Relaxed structures from a DFT study of Pb on Si's site at the extrinsic stacking fault on (111) in SiC (F-43m)

They can include metastable forms and reference structures, such as a clean host or a free molecule. Learned potentials proposed many of the starting structures, and made any amorphous part.

A guest at one site (C120PbSi119), relaxed in r2SCAN:
240
Lattice="9.2414 -5.3355 0 0 10.671 0 0 0 25.1666" pbc="T T T"
C 3.081 -0.246 1.787
C 1.327 2.791 1.787
C 4.834 2.791 1.787
C 7.663 -2.654 1.873
C 0.01 0.006 1.877
C 6.151 0.006 1.877
C 9.211 0.026 1.873
C 7.739 2.681 1.873
C 3.081 5.324 1.877
C 6.192 5.362 1.873
C 1.533 7.964 1.873
C 4.628 7.964 1.873
Si 6.161 -3.557 2.505
Si 9.185 -3.544 2.499
Si 4.638 -0.944 2.499
Si 7.69 -0.883 2.505
Pb 3.081 1.779 2.509
Si 6.217 1.792 2.499
Si 1.501 4.489 2.499
Si 4.66 4.489 2.499
Si 7.713 4.453 2.505
Si 0 7.114 2.505
Si 3.081 7.101 2.505
Si 1.524 9.727 2.499
C 6.161 -3.557 4.399
C 1.541 -0.888 4.396
C 4.62 -0.888 4.396
C 7.701 -0.889 4.397
C 0.002 1.779 4.396
C 6.16 1.779 4.396
C 1.541 4.445 4.396
C 4.62 4.445 4.396
C 7.702 4.447 4.397
C 0 7.114 4.399
C 3.081 7.113 4.397
C 3.081 1.779 4.664
Si 7.7 -4.447 5.028
Si 3.081 -1.779 5.027
Si 6.162 -1.779 5.028
Si 7.702 0.889 5.028
Si 0 3.557 5.027
Si 6.161 3.557 5.027
Si 1.541 6.226 5.028
Si 4.621 6.226 5.028
Si -0.001 8.892 5.028
Si 1.519 0.877 5.084
Si 4.643 0.877 5.084
Si 3.081 3.582 5.084
C 3.081 -1.777 6.916
C 6.164 -1.779 6.918
C 7.703 0.887 6.918
C 0.001 3.556 6.916
C 6.16 3.556 6.916
C 9.239 3.557 6.918
C 1.542 6.227 6.918
C 4.62 6.227 6.918
C 7.7 6.223 6.918
C 1.521 0.878 6.958
C 4.64 0.878 6.958
C 3.081 3.579 6.958
Si 4.622 -2.666 7.544
Si 7.703 -2.67 7.544
Si 7.7 2.666 7.544
Si 0.003 5.336 7.544
Si 6.159 5.336 7.544
Si 1.539 8.006 7.544
Si 3.081 -0.003 7.558
Si 6.173 -0.006 7.564
Si 1.538 2.669 7.558
Si 4.624 2.669 7.558
Si 3.081 5.349 7.564
Si 9.23 5.329 7.564
C 4.621 -2.666 9.432
C 7.703 -2.669 9.432
C 3.081 -0.002 9.441
C 6.169 -0.004 9.444
C 1.539 2.669 9.441
C 4.623 2.669 9.441
C 7.7 2.667 9.432
C 0.002 5.335 9.432
C 3.081 5.344 9.444
C 6.16 5.335 9.432
C 9.234 5.331 9.444
C 1.54 8.005 9.432
Si 6.161 -3.557 10.063
Si 9.24 -3.559 10.068
Si 4.623 -0.89 10.068
Si 7.706 -0.892 10.069
Si 3.081 1.779 10.068
Si 6.163 1.777 10.068
Si 1.541 4.449 10.068
Si 4.62 4.449 10.068
Si 7.697 4.444 10.069
Si 0 7.114 10.063
Si 3.081 7.119 10.069
Si 1.538 9.781 10.068
C 6.161 -3.557 11.955
C 1.54 -0.89 11.958
C 4.622 -0.89 11.958
C 7.704 -0.891 11.958
C 0 1.778 11.958
C 3.081 1.779 11.958
C 6.162 1.778 11.958
C 1.541 4.447 11.958
C 4.621 4.447 11.958
C 7.699 4.445 11.958
C 0 7.114 11.955
C 3.081 7.117 11.958
Si 4.622 -2.667 12.581
Si 7.702 -2.669 12.581
Si 3.081 0 12.58
Si 6.163 -0.001 12.58
Si 1.54 2.668 12.58
Si 4.621 2.668 12.58
Si 7.701 2.667 12.581
Si 0.001 5.336 12.581
Si 3.081 5.337 12.58
Si 6.161 5.336 12.581
Si 9.24 5.335 12.58
Si 1.54 8.004 12.581
C 4.621 -2.668 14.465
C 7.701 -2.668 14.465
C 0 0 14.464
C 3.081 0 14.464
C 6.162 0 14.464
C 1.54 2.668 14.464
C 4.621 2.668 14.464
C 7.702 2.668 14.465
C 0 5.336 14.465
C 3.081 5.336 14.464
C 6.161 5.336 14.465
C 1.54 8.003 14.465
Si 7.701 -4.446 15.095
Si 3.081 -1.779 15.095
Si 6.161 -1.779 15.095
Si 1.541 0.889 15.094
Si 4.621 0.889 15.094
Si 7.702 0.889 15.095
Si 0 3.557 15.095
Si 3.081 3.557 15.094
Si 6.161 3.557 15.095
Si 1.54 6.225 15.095
Si 4.621 6.225 15.095
Si 0 8.892 15.095
C 7.701 -4.446 16.985
C 3.081 -1.779 16.986
C 6.161 -1.778 16.985
C 1.541 0.89 16.984
C 4.62 0.89 16.984
C 7.701 0.889 16.985
C 0 3.557 16.986
C 3.081 3.557 16.984
C 6.161 3.557 16.986
C 1.54 6.225 16.985
C 4.621 6.225 16.985
C 0 8.893 16.985
Si 4.621 -2.668 17.609
Si 7.701 -2.668 17.609
Si 0.001 0.001 17.607
Si 3.081 0 17.608
Si 6.16 0.001 17.607
Si 1.541 2.668 17.608
Si 4.621 2.668 17.608
Si 7.702 2.668 17.609
Si 0 5.336 17.609
Si 3.081 5.335 17.607
Si 6.161 5.336 17.609
Si 1.54 8.003 17.609
C 4.621 -2.668 19.494
C 7.701 -2.667 19.494
C 0.002 0.001 19.49
C 3.081 0.001 19.493
C 6.159 0.001 19.49
C 1.541 2.668 19.493
C 4.621 2.668 19.493
C 7.702 2.668 19.494
C 0 5.336 19.494
C 3.081 5.333 19.49
C 6.162 5.336 19.494
C 1.541 8.003 19.494
Si 6.161 -3.557 20.122
Si 1.541 -0.889 20.119
Si 4.621 -0.889 20.119
Si 7.697 -0.887 20.116
Si 0.001 1.779 20.119
Si 3.081 1.779 20.12
Si 6.161 1.779 20.119
Si 1.541 4.446 20.119
Si 4.621 4.446 20.119
Si 7.706 4.449 20.116
Si 0 7.114 20.122
Si 3.081 7.109 20.116
C 6.161 -3.557 22.009
C 1.543 -0.889 22.004
C 4.619 -0.889 22.004
C 7.692 -0.884 21.998
C 0.001 1.781 22.004
C 3.081 1.779 22.007
C 6.16 1.781 22.004
C 1.539 4.445 22.004
C 4.622 4.445 22.004
C 7.711 4.452 21.998
C 0 7.114 22.009
C 3.081 7.103 21.998
Si 7.705 -4.443 22.633
Si 6.157 -1.777 22.633
Si 9.229 -1.771 22.617
Si 1.541 0.89 22.633
Si 4.62 0.89 22.633
Si 7.698 0.892 22.633
Si 3.081 3.557 22.633
Si 6.174 3.565 22.617
Si 1.54 6.221 22.633
Si 4.622 6.221 22.633
Si 0.004 8.894 22.633
Si 3.081 8.878 22.617
C 7.708 -4.44 24.522
C 6.152 -1.776 24.522
C 9.214 -1.762 24.489
C 1.543 0.891 24.524
C 4.618 0.891 24.524
C 7.695 0.896 24.522
C 3.081 3.554 24.524
C 6.189 3.573 24.489
C 1.538 6.216 24.522
C 4.623 6.216 24.522
C 0.009 8.895 24.522
C 3.081 8.861 24.489
Si 7.691 -2.661 25.147
Si 3.081 -0.044 25.11
Si 9.231 0.006 25.147
Si 1.502 2.69 25.11
Si 4.659 2.69 25.11
Si 7.712 2.675 25.147
Si 6.172 5.341 25.147
Si 1.541 7.991 25.147
Si 4.62 7.991 25.147
Si 0.004 0.002 25.152
Si 6.157 0.002 25.152
Si 3.081 5.331 25.152

A guest at one site (C120PbSi119), relaxed in r2SCAN:
240
Lattice="9.2414 -5.3355 0 0 10.671 0 0 0 25.1666" pbc="T T T"
C 4.62 -2.667 1.881
C 7.702 -2.669 1.881
C 3.079 0 1.881
C 6.161 0 1.883
C 1.54 2.667 1.881
C 4.621 2.668 1.881
C 7.702 2.669 1.881
C 0 5.335 1.881
C 3.08 5.336 1.883
C 6.163 5.336 1.881
C 1.539 8.005 1.881
C 0 0 2.149
Si 6.161 -3.557 2.511
Si 4.622 -0.89 2.513
Si 7.701 -0.888 2.513
Si 3.081 1.779 2.511
Si 6.16 1.778 2.513
Si 1.54 4.448 2.513
Si 4.62 4.446 2.513
Si 0 7.114 2.511
Si 3.082 7.114 2.513
Si 1.562 -0.902 2.568
Si 0 1.804 2.568
Si 7.679 4.434 2.568
C 6.162 -3.558 4.401
C 1.559 -0.9 4.443
C 4.622 -0.891 4.403
C 7.702 -0.886 4.403
C 0 1.801 4.443
C 3.079 1.778 4.401
C 6.158 1.778 4.403
C 1.539 4.449 4.403
C 4.619 4.444 4.403
C 7.682 4.435 4.443
C 0 7.116 4.401
C 3.083 7.114 4.403
Si 7.699 -4.444 5.043
Si 3.092 -1.785 5.049
Si 6.163 -1.778 5.029
Si 1.543 0.891 5.043
Si 4.619 0.887 5.029
Si 7.7 0.892 5.029
Si 0 3.57 5.049
Si 3.078 3.557 5.029
Si 6.149 3.551 5.049
Si 1.541 6.227 5.029
Si 4.622 6.223 5.029
Si 0 8.89 5.043
C 7.7 -4.445 6.927
C 3.088 -1.783 6.93
C 6.163 -1.779 6.917
C 1.542 0.89 6.927
C 4.62 0.888 6.917
C 7.701 0.891 6.917
C 0 3.566 6.93
C 3.079 3.557 6.917
C 6.154 3.553 6.93
C 1.541 6.227 6.917
C 4.622 6.224 6.917
C 0 8.891 6.927
Si 4.625 -2.67 7.549
Si 7.702 -2.665 7.548
Si 0 0 7.549
Si 3.082 -0.001 7.548
Si 6.161 0 7.543
Si 1.54 2.67 7.548
Si 4.616 2.665 7.549
Si 7.699 2.667 7.548
Si 0 5.341 7.549
Si 3.081 5.336 7.543
Si 6.159 5.334 7.548
Si 1.543 8.003 7.548
C 4.624 -2.669 9.433
C 7.701 -2.667 9.433
C 0 0 9.433
C 3.081 0 9.433
C 6.161 0 9.429
C 1.54 2.669 9.433
C 4.618 2.666 9.433
C 7.7 2.667 9.433
C 0 5.339 9.433
C 3.081 5.336 9.429
C 6.16 5.335 9.433
C 1.541 8.003 9.433
Si 6.162 -3.557 10.063
Si 1.541 -0.889 10.062
Si 4.622 -0.89 10.062
Si 7.701 -0.888 10.062
Si 0 1.779 10.062
Si 3.08 1.778 10.063
Si 6.16 1.778 10.062
Si 1.54 4.448 10.062
Si 4.62 4.446 10.062
Si 7.701 4.446 10.062
Si 0 7.115 10.063
Si 3.082 7.114 10.062
C 6.161 -3.557 11.953
C 1.541 -0.889 11.952
C 4.621 -0.889 11.952
C 7.701 -0.889 11.952
C 0 1.779 11.952
C 3.08 1.778 11.953
C 6.161 1.778 11.952
C 1.54 4.447 11.952
C 4.62 4.446 11.952
C 7.701 4.446 11.952
C 0 7.115 11.953
C 3.081 7.114 11.952
Si 4.621 -2.668 12.576
Si 7.701 -2.667 12.575
Si 0 0 12.575
Si 3.081 0 12.575
Si 6.161 0 12.576
Si 1.54 2.668 12.575
Si 4.62 2.668 12.576
Si 7.701 2.668 12.575
Si 0 5.336 12.576
Si 3.081 5.336 12.576
Si 6.161 5.336 12.575
Si 1.54 8.003 12.575
C 4.621 -2.667 14.46
C 7.701 -2.668 14.459
C 0 0 14.459
C 3.081 0.001 14.459
C 6.161 0 14.46
C 1.541 2.668 14.459
C 4.621 2.668 14.46
C 7.702 2.668 14.459
C 0 5.336 14.46
C 3.081 5.336 14.46
C 6.161 5.336 14.459
C 1.54 8.003 14.459
Si 7.701 -4.446 15.09
Si 3.08 -1.778 15.089
Si 6.161 -1.778 15.091
Si 1.54 0.889 15.09
Si 4.621 0.889 15.091
Si 7.701 0.889 15.091
Si 0 3.556 15.089
Si 3.081 3.558 15.091
Si 6.162 3.558 15.089
Si 1.541 6.225 15.091
Si 4.621 6.225 15.091
Si 0 8.893 15.09
C 7.701 -4.446 16.98
C 3.078 -1.777 16.977
C 6.16 -1.778 16.981
C 1.54 0.889 16.98
C 4.621 0.89 16.981
C 7.701 0.889 16.981
C 0 3.555 16.977
C 3.081 3.558 16.981
C 6.163 3.559 16.977
C 1.54 6.224 16.981
C 4.62 6.225 16.981
C 0 8.893 16.98
Si 4.617 -2.665 17.601
Si 7.702 -2.668 17.604
Si 0 0 17.605
Si 3.08 0 17.604
Si 6.161 0 17.607
Si 1.54 2.668 17.604
Si 4.625 2.67 17.601
Si 7.702 2.668 17.604
Si 0 5.331 17.601
Si 3.081 5.336 17.607
Si 6.162 5.336 17.604
Si 1.54 8.004 17.604
C 4.612 -2.662 19.482
C 7.7 -2.669 19.489
C 0 0 19.491
C 3.08 0.002 19.489
C 6.161 0 19.494
C 1.542 2.666 19.489
C 4.63 2.673 19.482
C 7.703 2.668 19.489
C 0 5.325 19.482
C 3.081 5.336 19.494
C 6.162 5.338 19.489
C 1.538 8.003 19.489
Si 6.148 -3.549 20.102
Si 1.54 -0.889 20.117
Si 4.617 -0.886 20.118
Si 7.701 -0.893 20.118
Si 0 1.778 20.117
Si 3.093 1.786 20.102
Si 6.165 1.78 20.118
Si 1.541 4.442 20.118
Si 4.624 4.449 20.118
Si 7.702 4.447 20.117
Si 0 7.1 20.102
Si 3.077 7.116 20.118
C 6.134 -3.541 21.974
C 1.538 -0.888 22.009
C 4.615 -0.883 22.006
C 7.699 -0.898 22.006
C 0 1.776 22.009
C 3.108 1.795 21.974
C 6.17 1.781 22.006
C 1.543 4.438 22.006
C 7.704 4.448 22.009
C 4.627 4.453 22.006
C 0 7.083 21.974
C 3.072 7.117 22.006
Si 7.663 -4.424 22.595
Si 3.077 -1.776 22.637
Si 6.15 -1.773 22.632
Si 1.579 0.912 22.595
Si 4.631 0.896 22.632
Si 7.702 0.877 22.632
Si 0 3.553 22.637
Si 3.092 3.563 22.632
Si 6.165 3.56 22.637
Si 1.539 6.213 22.632
Si 4.611 6.232 22.632
Si 0 8.848 22.595
C 7.488 -4.323 24.438
C 1.754 1.013 24.438
C 0 8.646 24.438
C 3.071 -1.773 24.528
C 6.131 -1.752 24.525
C 4.659 0.903 24.525
C 7.694 0.85 24.525
C 0 3.546 24.528
C 3.111 3.583 24.525
C 6.171 3.563 24.528
C 1.548 6.186 24.525
C 4.583 6.238 24.525
Si 7.662 -2.625 25.15
Si 3.137 0.013 25.15
Si 7.684 2.613 25.15
Si 1.58 2.71 25.15
Si 6.105 5.349 25.15
Si 1.557 7.948 25.15
Si 4.61 -2.661 25.157
Pb 0 0 25.16
Si 6.161 0 25.156
Si 4.632 2.674 25.157
Si 0 5.323 25.157
Si 3.081 5.336 25.156
